Relaxed structures from a DFT study of an O vacancy holding one H in amorphous InGaZnO4 of low density (5.53 g/cm³)

They can include metastable forms and reference structures, such as a clean host or a free molecule. Learned potentials proposed many of the starting structures, and made any amorphous part.

A periodic cell (Ga24HIn24O95Zn24, charge +1), relaxed in r2SCAN:
168
Lattice="13.1425 0 0 0 13.1425 0 0 0 13.1425" pbc="T T T"
O 3.728 0.103 0.118
Zn 5.302 4.33 0.106
Zn 7.516 2.049 0.244
Zn 10.021 7.156 0.239
O 5.466 10.763 0.255
O 11.272 1.028 0.374
O 11.891 7.452 0.424
O 3.493 5.09 0.586
O 11.303 4.159 0.773
Ga 8.413 9.644 0.806
Ga 6.664 12.112 0.848
O 7.021 8.392 1.047
In 12.736 5.611 1.163
In 11.72 9.821 1.162
Zn 2.301 3.591 1.326
O 2.975 10.178 1.341
O 0.903 13.041 1.258
Ga 2.257 8.428 1.407
Ga 5.366 9.294 1.411
O 8.127 11.27 1.422
O 6.073 5.529 1.487
O 4.164 7.868 1.452
O 9.053 6.097 1.578
Ga 12.291 0.34 1.702
In 9.427 4.053 1.749
O 9.888 8.912 1.711
Zn 4.019 0.723 1.922
Ga 4.351 6.112 1.881
Ga 7.384 6.741 1.888
O 8.024 2.411 2.08
O 0.456 9.517 2.082
O 11.697 11.746 2.147
O 3.777 2.601 2.193
O 5.952 0.012 2.253
In 1.667 11.425 2.317
O 0.993 4.426 2.517
O 1.801 7.405 2.94
O 12.281 1.629 3.066
O 12.466 6.609 3.1
O 5.696 9.887 3.112
O 3.391 12.548 3.33
O 4.061 5.33 3.521
Ga 0.14 8.294 3.47
In 6.952 1.545 3.568
O 10.113 3.991 3.704
O 7.517 7.283 3.666
In 9.41 8.627 3.691
Ga 3.955 3.435 3.789
Ga 1.008 5.755 3.893
In 5.311 11.755 3.855
O 11.473 9.428 4.023
O 0.837 11.809 4.14
In 10.512 1.983 4.172
In 0.284 2.895 4.275
Zn 11.211 5.489 4.287
In 11.963 11.451 4.263
Zn 6.261 8.702 4.544
H 8.497 9.889 4.452
O 5.545 2.901 4.551
O 2.378 3.296 4.758
O 10.861 13.073 4.889
O 6.146 0.188 4.96
O 8.621 1.554 4.99
O 12.893 4.766 4.957
O 10.171 7.053 5.015
Ga 3.809 6.33 5.067
In 2.33 12.911 5.147
Zn 8.288 6.476 5.349
O 4.5 8.02 5.311
O 0.299 8.269 5.316
O 2.063 6.119 5.407
O 5.414 10.683 5.724
O 0.938 1.258 5.807
O 11.671 2.422 5.881
Zn 9.173 12.921 5.875
In 11.519 8.485 5.957
O 8.045 11.471 6.018
O 3.614 1.226 6.143
Zn 6.03 4.105 6.093
O 7.326 8.07 6.206
Ga 5.427 1.294 6.253
O 7.9 4.867 6.322
Ga 2.309 2.474 6.429
Zn 8.411 2.839 6.403
O 4.842 5.517 6.36
In 3.744 9.664 6.463
O 2.701 11.44 6.475
O 12.401 11.426 6.591
In 12.156 0.472 6.67
Zn 1.385 7.388 6.673
Zn 8.175 9.701 6.869
Ga 6.458 11.708 6.889
O 6.556 2.502 7.062
O 10.04 9.38 7.216
In 5.79 7.133 7.259
Zn 1.022 10.87 7.316
Zn 11.661 3.358 7.542
O 1.977 9.097 7.512
O 10.165 13.008 7.633
O 5.58 13.126 7.644
O 9.584 3.173 7.938
O 12.023 7.937 7.93
O 2.2 3.281 7.996
Zn 10.915 11.175 7.974
O 4.673 8.623 8.153
O 7.026 10.586 8.284
In 8.28 4.948 8.431
O 12.207 1.478 8.548
O 1.488 6.715 8.549
O 12.472 4.668 8.599
Ga 10.294 8.075 8.597
Zn 1.285 4.796 8.774
O 9.892 6.258 8.77
O 6.678 6.234 8.865
In 9.715 1.372 9.043
O 1.184 11.81 9.007
Ga 5.958 0.854 9.226
Ga 0.075 7.651 9.268
In 2.822 8.58 9.436
O 7.723 0.743 9.633
O 5.053 2.498 9.562
Zn 3.104 2.715 9.647
In 5.749 9.823 9.622
O 11.506 10.584 9.677
Ga 11.329 5.456 9.779
O 9.404 8.878 9.938
In 2.997 12.286 9.884
Ga 0.111 1.196 10.018
O 3.846 10.354 10.069
O 7.726 3.945 10.219
O 2.009 1.155 10.284
O 0.887 8.917 10.349
O 4.886 13.037 10.418
Zn 5.559 6.679 10.453
O 2.244 4.314 10.55
O 12.139 6.923 10.555
Ga 5.989 3.565 10.708
O 3.703 7.202 10.657
In 0.215 10.958 10.699
O 10.472 4.332 10.897
O 6.519 8.38 10.864
O 10.034 1.302 11.063
O 12.781 2.674 11.087
Ga 8.263 8.037 11.138
Ga 10.367 10.136 11.117
O 12.89 13.004 11.297
Zn 8.368 13.1 11.28
O 5.316 5.078 11.445
Ga 8.791 4.672 11.546
O 9.644 11.731 11.655
Ga 1.034 3.6 11.771
O 2.084 11.64 11.766
O 8.736 6.454 11.913
In 2.649 6.084 12.004
Zn 11.061 12.969 12.005
Zn 5.119 0.815 12.12
Zn 13.06 8.002 12.098
O 12.003 9.977 12.229
In 11.026 2.782 12.314
O 5.856 2.649 12.408
O 9.199 9.08 12.383
In 1.666 0.462 12.53
O 0.774 5.195 12.631
O 7.027 0.246 12.693
O 8.829 3.431 12.902
Zn 3.618 11.202 12.881
O 1.789 2.478 12.999
O 1.689 7.758 12.953

A periodic cell (Ga24HIn24O95Zn24, charge +1), relaxed in HSE06:
168
Lattice="13.1425 0 0 0 13.1425 0 0 0 13.1425" pbc="T T T"
O 3.732 0.122 0.119
Zn 5.315 4.366 0.088
Zn 7.528 2.056 0.255
Zn 10.039 7.119 0.275
O 5.488 10.773 0.259
O 11.275 1.035 0.359
O 11.911 7.384 0.461
O 3.491 5.109 0.558
O 11.318 4.144 0.776
Ga 8.473 9.647 0.837
Ga 6.68 12.12 0.864
O 7.099 8.386 1.083
In 12.773 5.562 1.167
In 11.716 9.831 1.205
Zn 2.329 3.573 1.293
O 4.262 7.889 1.266
Ga 2.402 8.448 1.266
O 2.877 10.233 1.289
O 0.885 13.039 1.251
Ga 5.47 9.294 1.384
O 8.125 11.259 1.444
O 6.05 5.55 1.482
O 9.046 6.053 1.581
Ga 12.276 0.347 1.696
In 9.453 4.026 1.751
Ga 4.324 6.152 1.847
O 9.917 8.918 1.78
Zn 4.009 0.705 1.939
Ga 7.393 6.707 1.912
O 8.036 2.407 2.095
O 11.676 11.767 2.144
O 3.755 2.582 2.212
O 0.338 9.567 2.244
O 5.953 0.009 2.261
In 1.6 11.421 2.34
O 1.007 4.378 2.486
O 2.045 7.494 2.812
O 12.233 1.614 3.075
O 12.654 6.556 3.147
O 5.621 9.885 3.1
O 3.378 12.524 3.335
Ga 0.446 8.179 3.446
O 4.04 5.353 3.483
In 6.944 1.56 3.572
O 10.136 3.983 3.699
O 7.482 7.223 3.683
In 9.305 8.704 3.74
Ga 3.946 3.458 3.775
In 5.302 11.755 3.852
Ga 0.992 5.526 3.956
O 0.791 11.919 4.133
In 10.482 1.985 4.208
Zn 11.22 5.496 4.29
O 11.093 9.668 4.294
H 8.09 9.813 4.316
In 11.938 11.502 4.263
In 0.243 2.759 4.351
O 5.55 2.939 4.504
Zn 6.29 8.723 4.536
O 2.354 3.355 4.753
O 6.13 0.2 4.941
O 10.843 13.101 4.92
O 8.597 1.562 5.004
O 12.854 4.64 4.982
Ga 3.793 6.372 5.01
O 10.175 7.072 4.973
In 2.335 12.92 5.141
O 2.026 6.215 5.316
Zn 8.301 6.467 5.349
O 4.501 8.041 5.298
O 0.275 8.382 5.255
O 5.408 10.704 5.721
O 0.961 1.275 5.823
O 11.656 2.38 5.912
In 11.492 8.514 5.941
Zn 9.169 12.908 5.895
O 8.04 11.463 6.044
O 3.622 1.251 6.089
Zn 6.015 4.127 6.057
O 7.333 8.048 6.232
Ga 5.429 1.281 6.253
O 7.895 4.864 6.336
O 4.806 5.536 6.303
Ga 2.336 2.502 6.413
Zn 8.377 2.841 6.424
O 2.702 11.433 6.429
In 3.758 9.672 6.455
Zn 1.334 7.448 6.633
O 12.42 11.476 6.647
In 12.133 0.456 6.71
Zn 8.164 9.693 6.907
Ga 6.454 11.696 6.901
O 6.514 2.523 7.042
In 5.769 7.119 7.226
O 10.021 9.372 7.273
Zn 1.045 10.897 7.324
O 1.997 9.108 7.49
Zn 11.646 3.316 7.589
O 5.589 13.13 7.644
O 10.153 13.006 7.67
O 12.02 7.929 7.894
O 9.56 3.153 7.96
O 2.242 3.31 7.974
Zn 10.925 11.162 8.003
O 4.677 8.611 8.133
O 6.998 10.582 8.303
In 8.27 4.959 8.434
O 1.464 6.726 8.492
O 12.234 1.471 8.556
O 12.467 4.659 8.605
Ga 10.301 8.063 8.609
Zn 1.285 4.807 8.749
O 6.635 6.198 8.822
O 9.888 6.249 8.778
O 1.223 11.802 9.027
In 9.671 1.359 9.054
Ga 5.948 0.839 9.239
Ga 0.074 7.665 9.241
In 2.82 8.585 9.413
O 5.066 2.486 9.581
Zn 3.107 2.722 9.635
In 5.744 9.776 9.62
O 7.709 0.726 9.653
O 11.532 10.584 9.714
Ga 11.334 5.456 9.779
In 3.01 12.279 9.911
Ga 0.127 1.189 10.026
O 9.456 8.848 9.99
O 3.858 10.343 10.039
O 7.736 3.972 10.227
O 2.017 1.158 10.278
O 0.895 8.927 10.305
Zn 5.554 6.669 10.424
O 4.881 13.037 10.433
O 2.231 4.32 10.533
O 12.147 6.934 10.528
O 3.688 7.186 10.608
Ga 6.006 3.562 10.709
In 0.241 10.952 10.702
O 6.551 8.357 10.848
O 10.494 4.343 10.917
O 10.033 1.298 11.055
O 12.785 2.661 11.096
Ga 10.401 10.121 11.148
Ga 8.29 8.036 11.177
O 12.906 12.992 11.295
Zn 8.376 13.075 11.297
O 5.309 5.071 11.42
Ga 8.812 4.67 11.556
O 9.665 11.713 11.669
Ga 1.04 3.593 11.757
O 2.098 11.652 11.766
O 8.751 6.446 11.93
In 2.65 6.074 11.964
Zn 11.073 12.974 11.991
Zn 5.133 0.83 12.13
Zn 13.034 7.985 12.109
In 11.032 2.777 12.309
O 12.027 9.943 12.273
O 5.878 2.665 12.414
O 9.234 9.067 12.422
In 1.666 0.455 12.536
O 0.794 5.182 12.625
O 7.04 0.247 12.71
O 8.852 3.425 12.905
O 1.704 7.769 12.88
Zn 3.634 11.24 12.907
O 1.803 2.466 12.969

A periodic cell (Ga24HIn24O95Zn24, charge +1), relaxed in r2SCAN:
168
Lattice="13.1425 0 0 0 13.1425 0 0 0 13.1425" pbc="T T T"
O 3.701 0.074 0.109
Zn 7.508 2.122 0.301
O 5.405 10.762 0.326
O 11.325 1.132 0.403
Zn 10.024 7.099 0.39
O 11.892 7.453 0.386
O 3.418 5.07 0.5
O 11.216 4.379 0.807
Ga 6.623 12.104 0.926
Ga 8.315 9.655 0.971
In 11.756 9.814 1.113
O 6.026 5.452 1.237
O 6.911 8.397 1.196
Zn 2.276 3.542 1.263
In 12.813 5.693 1.269
Ga 2.1 8.388 1.306
O 2.868 10.139 1.302
O 0.926 13.033 1.284
O 3.984 7.852 1.474
Ga 5.216 9.293 1.493
O 9.92 8.9 1.563
O 8.023 11.266 1.647
Ga 12.317 0.347 1.703
Ga 4.364 6.083 1.781
Zn 3.961 0.659 1.926
In 9.405 4.164 1.876
O 8.875 6.262 2.03
Ga 7.072 6.73 2.05
O 8.104 2.427 2.134
O 11.739 11.728 2.112
O 3.684 2.518 2.189
O 0.428 9.401 2.167
O 5.906 0.056 2.293
In 1.634 11.386 2.361
O 0.945 4.261 2.497
O 1.317 6.974 2.532
O 11.761 6.816 3.016
O 12.274 1.596 3.088
O 5.569 9.92 3.174
O 3.721 5.244 3.312
O 3.358 12.5 3.349
In 9.881 7.882 3.395
Ga 0.002 8.04 3.435
O 5.92 6.89 3.522
In 6.96 1.568 3.573
Ga 3.956 3.39 3.744
O 10.24 4.001 3.767
H 8.198 8.416 3.83
Ga 1.584 5.47 3.872
In 5.321 11.803 3.905
O 11.246 9.459 4.12
In 10.501 1.963 4.162
In 11.909 11.421 4.236
O 0.793 11.793 4.173
In 0.251 2.912 4.256
O 5.607 3.011 4.415
Zn 11.399 5.418 4.47
Zn 6.295 8.644 4.455
Ga 4.273 6.493 4.714
O 2.375 3.442 4.754
O 0.043 4.9 4.896
O 10.86 13.07 4.901
O 6.179 0.244 4.991
O 8.635 1.554 5.01
O 2.452 6.49 5.127
In 2.311 12.918 5.148
O 0.249 8.19 5.237
O 10.329 6.91 5.327
O 4.606 8.176 5.48
O 0.953 1.3 5.77
O 5.349 10.846 5.793
O 11.704 2.472 5.854
Zn 8.565 6.582 5.89
Zn 9.15 12.9 5.86
O 3.645 1.315 6.01
Zn 6.144 4.154 5.976
In 11.531 8.608 6.023
O 8.033 11.424 5.952
O 4.972 5.566 6.144
O 7.363 8.054 6.179
Ga 5.441 1.32 6.294
Ga 2.321 2.523 6.388
Zn 8.459 2.82 6.443
O 8.014 4.841 6.376
Zn 1.529 7.396 6.513
In 3.74 9.77 6.519
In 12.15 0.472 6.647
O 12.35 11.405 6.604
O 2.66 11.539 6.572
Zn 8.145 9.703 6.878
Ga 6.492 11.748 6.91
O 6.567 2.566 7.01
In 5.706 7.188 7.215
O 9.98 9.402 7.306
Zn 0.977 10.883 7.336
O 1.954 9.123 7.482
Zn 11.622 3.303 7.585
O 10.118 13.04 7.627
O 5.605 0.026 7.67
O 9.58 3.145 8.012
O 2.198 3.29 7.969
O 11.995 8.018 7.955
Zn 10.852 11.209 7.994
O 4.673 8.693 8.205
O 7.045 10.624 8.311
O 1.488 6.688 8.375
O 12.192 1.458 8.537
In 8.249 4.927 8.491
O 12.433 4.651 8.583
Zn 1.25 4.801 8.717
Ga 10.293 8.105 8.674
O 6.594 6.191 8.773
O 9.858 6.277 8.777
O 1.139 11.825 9.02
In 9.701 1.343 9.104
Ga 0.132 7.634 9.162
Ga 5.935 0.836 9.284
In 2.814 8.655 9.434
O 5.041 2.489 9.52
Zn 3.086 2.743 9.637
O 7.697 0.781 9.709
In 5.76 9.849 9.656
O 11.414 10.673 9.709
Ga 11.311 5.461 9.761
In 2.957 12.3 9.893
Ga 0.102 1.226 10.019
O 9.476 8.8 10.11
O 3.857 10.393 10.128
O 1.996 1.173 10.249
O 7.717 4.048 10.318
O 0.858 8.943 10.256
Zn 5.487 6.645 10.36
O 2.164 4.33 10.506
O 12.224 6.886 10.473
O 4.859 13.03 10.455
O 3.642 7.201 10.592
Ga 5.977 3.552 10.666
In 0.15 10.965 10.683
O 6.486 8.308 10.805
O 10.437 4.457 10.979
O 9.99 1.434 11.132
O 12.711 2.709 11.069
Ga 10.277 10.229 11.171
O 5.154 5.026 11.308
Ga 8.204 8.117 11.294
O 12.889 13.04 11.303
Zn 8.343 0.045 11.384
Ga 8.766 4.786 11.651
O 9.681 11.882 11.671
Ga 0.979 3.617 11.752
O 2.033 11.627 11.76
In 2.587 6.077 11.934
Zn 12.986 7.958 11.998
Zn 11.079 13.105 12.015
Zn 5.119 0.794 12.163
O 8.707 6.555 12.156
O 11.951 9.975 12.194
O 5.872 2.626 12.364
In 11.006 2.91 12.386
O 8.863 9.432 12.381
In 1.643 0.441 12.53
O 0.733 5.185 12.658
O 7.015 0.266 12.8
O 1.634 7.806 12.8
O 1.779 2.459 12.918
Zn 3.578 11.176 12.861
O 8.788 3.565 13.017
Zn 5.153 4.269 13.111

A periodic cell (Ga24HIn24O95Zn24, charge +1), relaxed in HSE06:
168
Lattice="13.1425 0 0 0 13.1425 0 0 0 13.1425" pbc="T T T"
O 3.693 0.081 0.122
Zn 7.499 2.126 0.301
O 11.32 1.12 0.394
Zn 10.015 7.093 0.381
O 11.886 7.38 0.375
O 5.399 10.764 0.357
O 3.451 5.107 0.495
O 11.226 4.318 0.813
Ga 6.621 12.107 0.943
Ga 8.349 9.662 0.977
In 11.748 9.87 1.125
Zn 2.295 3.57 1.233
O 6.05 5.475 1.24
In 12.798 5.653 1.243
O 6.954 8.404 1.212
Ga 2.123 8.379 1.301
O 2.802 10.146 1.327
O 0.897 13.017 1.279
O 4.016 7.879 1.452
Ga 5.272 9.286 1.503
O 9.954 8.916 1.577
O 8.04 11.275 1.622
Ga 12.299 0.359 1.712
Ga 4.399 6.113 1.794
Zn 3.953 0.663 1.941
In 9.41 4.141 1.862
O 8.897 6.237 2.002
O 8.08 2.44 2.134
Ga 7.106 6.734 2.063
O 11.714 11.75 2.139
O 3.67 2.524 2.185
O 0.365 9.417 2.193
O 5.901 0.054 2.305
In 1.589 11.387 2.38
O 0.952 4.287 2.471
O 1.366 7.01 2.539
O 11.786 6.822 3.022
O 12.264 1.612 3.092
O 5.599 9.952 3.172
O 3.724 5.262 3.306
In 9.927 7.882 3.388
Ga 0.038 8.022 3.427
O 3.339 12.499 3.359
O 5.895 6.909 3.49
In 6.96 1.578 3.579
Ga 3.959 3.407 3.722
O 10.234 3.985 3.751
H 8.219 8.253 3.807
Ga 1.585 5.461 3.858
In 5.297 11.818 3.914
In 10.51 1.971 4.192
In 0.26 2.906 4.247
O 11.136 9.51 4.211
O 0.759 11.817 4.175
In 11.886 11.422 4.258
O 5.612 3.036 4.378
Zn 11.394 5.402 4.456
Zn 6.245 8.651 4.456
O 2.379 3.442 4.733
Ga 4.241 6.497 4.724
O 0.041 4.879 4.863
O 10.862 13.08 4.916
O 6.165 0.258 4.977
O 8.636 1.564 5.008
O 2.428 6.472 5.132
In 2.291 12.923 5.145
O 0.223 8.207 5.228
O 10.332 6.888 5.324
O 4.568 8.182 5.471
O 0.959 1.318 5.748
Zn 8.542 6.592 5.832
O 5.326 10.859 5.795
O 11.71 2.471 5.866
Zn 6.138 4.16 5.948
Zn 9.153 12.907 5.872
O 3.641 1.31 6.006
In 11.506 8.571 6.029
O 8.023 11.44 5.968
O 4.983 5.587 6.133
O 7.345 8.071 6.148
Ga 5.434 1.307 6.298
Ga 2.329 2.529 6.369
Zn 8.438 2.83 6.446
O 8.006 4.858 6.38
Zn 1.509 7.407 6.508
In 3.734 9.773 6.526
O 2.645 11.524 6.528
O 12.362 11.455 6.633
In 12.148 0.484 6.652
Zn 8.156 9.71 6.872
Ga 6.48 11.734 6.916
O 6.544 2.574 6.983
In 5.713 7.196 7.197
O 9.978 9.39 7.324
Zn 0.987 10.895 7.35
O 1.964 9.122 7.483
Zn 11.616 3.278 7.62
O 10.115 13.052 7.648
O 5.621 0.026 7.672
O 2.222 3.304 7.944
O 9.562 3.134 8.019
O 11.993 8.028 7.962
Zn 10.873 11.216 8.011
O 4.669 8.672 8.191
O 7.02 10.603 8.306
O 1.471 6.693 8.369
O 12.233 1.45 8.528
In 8.251 4.954 8.483
O 12.432 4.646 8.594
Zn 1.254 4.801 8.708
Ga 10.297 8.103 8.688
O 6.608 6.223 8.753
O 9.863 6.277 8.793
O 1.168 11.808 9.045
In 9.652 1.341 9.105
Ga 0.13 7.638 9.167
Ga 5.924 0.823 9.294
In 2.81 8.65 9.428
O 5.053 2.481 9.525
Zn 3.087 2.742 9.618
In 5.75 9.818 9.641
O 7.682 0.762 9.726
O 11.43 10.669 9.729
Ga 11.318 5.46 9.77
In 2.959 12.291 9.931
Ga 0.113 1.215 10.022
O 9.481 8.802 10.118
O 3.859 10.387 10.075
O 2.001 1.169 10.25
O 7.725 4.061 10.298
Zn 5.484 6.652 10.345
O 0.865 8.943 10.253
O 2.166 4.326 10.502
O 12.227 6.888 10.472
O 4.847 13.034 10.465
O 3.627 7.196 10.585
Ga 5.993 3.546 10.659
In 0.164 10.956 10.688
O 6.492 8.317 10.809
O 10.454 4.452 10.988
O 9.992 1.42 11.114
O 12.72 2.69 11.081
Ga 10.292 10.217 11.181
O 5.183 5.027 11.283
Ga 8.209 8.115 11.294
O 12.901 13.026 11.3
Zn 8.34 0.018 11.398
Ga 8.778 4.774 11.64
Ga 0.993 3.601 11.742
O 9.686 11.863 11.676
O 2.04 11.628 11.777
In 2.587 6.079 11.937
Zn 12.978 7.949 12.018
Zn 11.085 13.099 12
O 8.709 6.544 12.13
Zn 5.114 0.801 12.174
O 11.961 9.964 12.217
O 5.875 2.639 12.359
In 11.008 2.889 12.375
O 8.896 9.398 12.397
In 1.636 0.436 12.544
O 0.765 5.159 12.666
O 7.007 0.261 12.809
O 1.636 7.796 12.806
O 1.782 2.447 12.915
Zn 3.56 11.188 12.927
O 8.794 3.556 13.005
Zn 5.188 4.317 13.092

A periodic cell (Ga24HIn24O95Zn24, charge -1), relaxed in r2SCAN:
168
Lattice="13.1425 0 0 0 13.1425 0 0 0 13.1425" pbc="T T T"
Zn 5.236 4.377 0.045
O 3.747 0.124 0.112
O 5.528 10.756 0.215
Zn 7.502 2.095 0.277
O 11.232 1.035 0.409
Zn 9.916 7.133 0.471
O 3.459 5.165 0.552
O 11.808 7.401 0.559
O 11.263 4.195 0.814
O 4.239 7.902 0.862
Ga 8.421 9.576 0.946
Ga 6.671 12.101 0.898
Ga 2.452 8.518 1.166
O 2.846 10.319 1.202
Zn 2.357 3.636 1.298
In 12.753 5.563 1.266
O 7.074 8.324 1.311
In 11.693 9.73 1.288
O 0.894 13.058 1.287
O 6.031 5.397 1.438
Ga 5.422 9.241 1.359
O 8.057 11.203 1.618
Ga 12.261 0.302 1.704
O 8.865 6.091 1.672
In 9.393 4.108 1.813
Zn 3.969 0.712 1.93
Ga 4.404 6.269 1.868
O 9.872 9.015 1.945
O 8.075 2.4 2.113
O 3.731 2.558 2.21
O 11.715 11.733 2.203
O 5.937 0.049 2.259
Ga 7.166 6.615 2.269
O 0.328 9.55 2.337
In 1.574 11.401 2.374
O 0.945 4.191 2.548
O 2.331 7.754 2.835
O 5.434 9.986 3.034
O 12.223 1.54 3.091
O 12.927 6.5 3.199
O 3.613 5.265 3.302
O 5.452 7.144 3.299
O 3.328 12.589 3.363
Ga 0.663 8.138 3.508
In 6.926 1.593 3.576
O 10.251 3.97 3.707
Ga 3.926 3.486 3.752
H 7.716 6.194 3.833
In 8.813 9.675 3.826
In 5.257 11.832 3.845
Ga 1.211 5.364 4.041
In 10.465 1.962 4.199
O 0.856 11.846 4.24
In 0.267 2.728 4.261
In 11.991 11.489 4.346
Zn 6.032 8.741 4.421
O 5.544 2.982 4.469
Zn 11.358 5.377 4.517
O 10.803 9.867 4.498
Ga 3.951 6.594 4.639
O 2.343 3.389 4.775
O 10.831 13.104 4.941
O 6.111 0.253 4.976
O 8.574 1.573 5.034
O 13.016 4.577 5.109
O 2.158 6.405 5.216
In 2.349 12.956 5.22
Zn 8.455 6.515 5.286
O 10.354 6.763 5.34
O 0.235 8.483 5.263
O 4.374 8.214 5.49
O 5.33 10.829 5.721
O 0.933 1.303 5.847
O 11.591 2.4 5.944
In 11.391 8.462 5.88
O 8.034 11.434 5.885
Zn 9.16 12.921 5.919
Zn 6.086 4.232 5.951
O 4.854 5.621 5.99
O 7.261 8.035 6
O 3.613 1.332 6.149
Ga 5.426 1.386 6.274
O 7.953 4.896 6.329
Ga 2.29 2.566 6.439
Zn 8.404 2.894 6.426
Zn 1.399 7.525 6.575
In 3.717 9.836 6.592
In 12.098 0.496 6.749
O 12.382 11.519 6.7
O 2.696 11.631 6.707
Zn 8.08 9.635 6.802
Ga 6.478 11.771 6.824
O 6.512 2.641 7.026
In 5.665 7.17 7.099
O 9.915 9.395 7.3
Zn 0.968 10.951 7.403
O 1.925 9.197 7.534
O 5.653 0.058 7.636
Zn 11.614 3.397 7.559
O 10.086 13.005 7.692
O 11.972 8.045 7.921
O 9.557 3.2 7.987
O 2.184 3.362 8.009
Zn 10.858 11.141 8.013
O 4.662 8.65 8.191
O 6.994 10.598 8.205
In 8.218 5.019 8.415
O 1.439 6.775 8.447
O 12.152 1.495 8.621
O 12.425 4.702 8.618
Ga 10.252 8.11 8.624
O 6.536 6.245 8.728
Zn 1.24 4.874 8.765
O 9.835 6.302 8.859
In 9.699 1.406 9.08
O 1.101 11.91 9.082
Ga 0.052 7.718 9.219
Ga 5.941 0.871 9.258
In 2.796 8.633 9.438
O 5.026 2.514 9.553
In 5.765 9.823 9.607
O 7.699 0.793 9.702
Zn 3.07 2.779 9.664
Ga 11.294 5.489 9.811
O 11.461 10.68 9.769
In 2.967 12.332 9.869
O 3.858 10.414 10.03
Ga 0.094 1.191 10.063
O 9.448 8.873 10.057
O 7.709 4.028 10.224
O 1.994 1.202 10.28
O 0.866 8.976 10.3
Zn 5.503 6.691 10.363
O 4.87 13.057 10.436
O 2.172 4.374 10.546
O 12.171 6.942 10.543
O 3.651 7.224 10.624
Ga 5.981 3.586 10.683
O 6.536 8.361 10.829
In 0.198 10.97 10.764
O 10.469 4.346 10.934
O 10.02 1.309 11.1
O 12.759 2.67 11.144
Ga 8.268 8.039 11.225
Ga 10.358 10.147 11.215
Zn 8.37 13.129 11.332
O 5.236 5.085 11.359
O 12.884 13.022 11.375
Ga 8.784 4.696 11.579
Ga 1.01 3.625 11.794
O 2.099 11.681 11.752
O 9.613 11.736 11.766
In 2.616 6.13 12.011
O 8.748 6.46 11.975
Zn 11.045 12.979 12.035
Zn 5.143 0.841 12.136
Zn 12.907 7.955 12.147
O 11.989 9.924 12.309
O 5.868 2.67 12.381
In 10.999 2.802 12.367
O 9.153 9.088 12.493
In 1.671 0.476 12.563
O 0.74 5.196 12.691
O 7.044 0.254 12.762
Zn 3.679 11.26 12.844
O 8.83 3.444 12.926
O 1.566 7.793 12.896
O 1.845 2.498 12.966
